Relaxed surfaces of Y3Al5O12 (Ia-3d)

Miller indices refer to the conventional cell with roughly a = 12.0 Å. A slab's termination, or an adsorbate's site, needn't be the most stable one. Unless it was free, the lattice is the bulk crystal's, which may come from another functional.

A (110) slab (40 Al, 96 O and 24 Y atoms), relaxed in r2SCAN:
160
Lattice="10.4013 0 0 -3.4671 9.8065 0 0 0 32.2853" pbc="T T F"
O -0.106 7.011 7.927
Al 4.925 0.121 8.035
O 6.018 1.394 8.019
O 3.17 0.182 8.115
O 5 8.681 8.078
O 2.291 3.02 8.178
O -1.137 3.482 8.439
Al -0.87 8.291 8.697
Al 1.918 1.462 8.77
Y 6.961 3.252 8.79
O 2.216 5.78 8.769
Y 5.956 6.992 8.771
O -2.576 8.225 8.836
Al 3.03 4.288 9.05
O 4.795 4.646 9.135
Y -0.045 5.281 9.06
O 0.242 1.027 9.186
O 7.497 5.303 9.185
O 2.085 8.851 9.239
Al -0.647 2.419 9.724
Y 4.247 9.678 9.688
Al 2.493 7.171 9.796
O 8.099 2.039 10.28
O 4.173 7.44 10.326
O -0.411 8.541 10.437
O 2.399 1.394 10.459
O 5.626 2.746 10.788
O 0.28 3.296 10.948
O 2.956 3.975 10.928
Al 4.729 4.234 10.9
Al 7.728 5.672 10.864
Y -2.599 9.133 10.856
Y 4.347 0.643 11.012
O 6.691 7.062 10.989
O -0.965 5.944 11.129
O 1.556 6.719 11.177
O 5.655 9.278 11.687
O 6.485 0.551 11.785
Al 1.8 2.512 11.808
Al 7.059 2.371 11.92
Al 0.012 7.399 11.905
O 7.459 4.315 11.974
Al 5.172 7.4 11.96
O 4.839 5.462 12.143
O 0.868 0.965 12.548
O 0.907 8.969 12.674
O 3.41 1.846 12.751
Y -0.789 4.339 12.837
Y 2.618 5.543 12.843
O -1.583 8.069 12.757
Al 9.576 0.647 12.935
O 8.6 2.112 12.92
O 3.625 7.738 12.96
Al 2.629 9.188 13.024
O 1.375 3.588 13.331
O 0.459 6.285 13.423
O 6.108 2.659 13.581
O 6.113 7.22 13.635
Y 2.609 0.049 14.031
Al -2.578 7.383 14.04
Al 4.415 2.475 14.06
Y 6.114 4.93 14.07
O 4.013 4.121 14.498
O 8.22 5.716 14.452
O 9.286 0.112 14.598
O 2.961 9.759 14.654
Al 0.945 3.112 15.01
Y 7.869 1.877 15.094
O -0.76 3.577 15.061
O 2.614 6.277 15.095
Al 0.914 6.753 15.06
Y 4.374 7.976 15.113
O 4.082 1.295 15.325
O -2.252 8.558 15.313
O 1.223 1.409 15.419
O 0.618 8.458 15.455
O 7.135 3.857 16.005
O 5.109 5.985 15.991
Al 0.043 0.025 16.126
Al -1.676 4.923 16.134
Al 5.244 0.025 16.159
Al 3.525 4.923 16.151
O 1.934 3.857 16.28
O -0.092 5.985 16.295
O 5.818 8.458 16.831
O 6.423 1.409 16.866
O 9.282 1.295 16.96
O 2.948 8.558 16.973
Y 2.669 1.877 17.192
O 4.441 3.577 17.224
O 7.815 6.277 17.19
Al 6.114 6.753 17.225
Y -0.826 7.976 17.172
Al 6.145 3.112 17.275
O -2.239 9.759 17.631
O 4.086 0.112 17.687
O -1.187 4.121 17.788
O 3.019 5.716 17.834
Al -0.786 2.475 18.226
Y 0.914 4.93 18.216
Al 2.623 7.383 18.245
Y 7.81 0.049 18.254
O 0.912 7.22 18.65
O 0.907 2.659 18.704
O 5.66 6.285 18.862
O 6.576 3.588 18.955
O -1.576 7.738 19.326
Al -2.572 9.188 19.262
Al 4.375 0.647 19.351
O 3.399 2.112 19.366
Y 4.412 4.339 19.448
Y 7.819 5.543 19.442
O 8.611 1.846 19.535
O 3.618 8.069 19.528
O 6.108 8.969 19.611
O 6.069 0.965 19.737
O -0.362 5.462 20.143
O 2.258 4.315 20.311
Al -0.029 7.4 20.326
Al 1.859 2.371 20.365
Al 5.213 7.399 20.381
O 1.285 0.551 20.5
Al 7.001 2.512 20.477
O 0.454 9.278 20.599
O 6.757 6.719 21.108
O 4.236 5.944 21.156
Y 9.548 0.643 21.273
O 5.48 3.296 21.337
O 1.49 7.062 21.296
O 8.156 3.975 21.357
Al -0.472 4.234 21.385
Al 2.527 5.672 21.421
Y 2.601 9.133 21.429
O 0.426 2.746 21.497
O 7.6 1.394 21.826
O 4.789 8.541 21.848
O 2.898 2.039 22.005
O -1.027 7.44 21.96
Al 7.693 7.171 22.489
Al 4.553 2.419 22.561
Y -0.954 9.678 22.598
O -3.115 8.851 23.046
O 5.443 1.027 23.099
O 2.297 5.303 23.101
Al 8.231 4.288 23.236
O -0.405 4.646 23.15
Y 5.156 5.281 23.225
O 2.624 8.225 23.45
Al 7.119 1.462 23.515
Y 1.761 3.252 23.495
O 7.416 5.78 23.517
Y 0.756 6.992 23.514
Al 4.331 8.291 23.588
O 4.063 3.482 23.847
O 7.492 3.02 24.107
O 8.37 0.182 24.171
O -0.201 8.681 24.207
Al 10.125 0.121 24.251
O 0.817 1.394 24.266
O 5.094 7.011 24.358
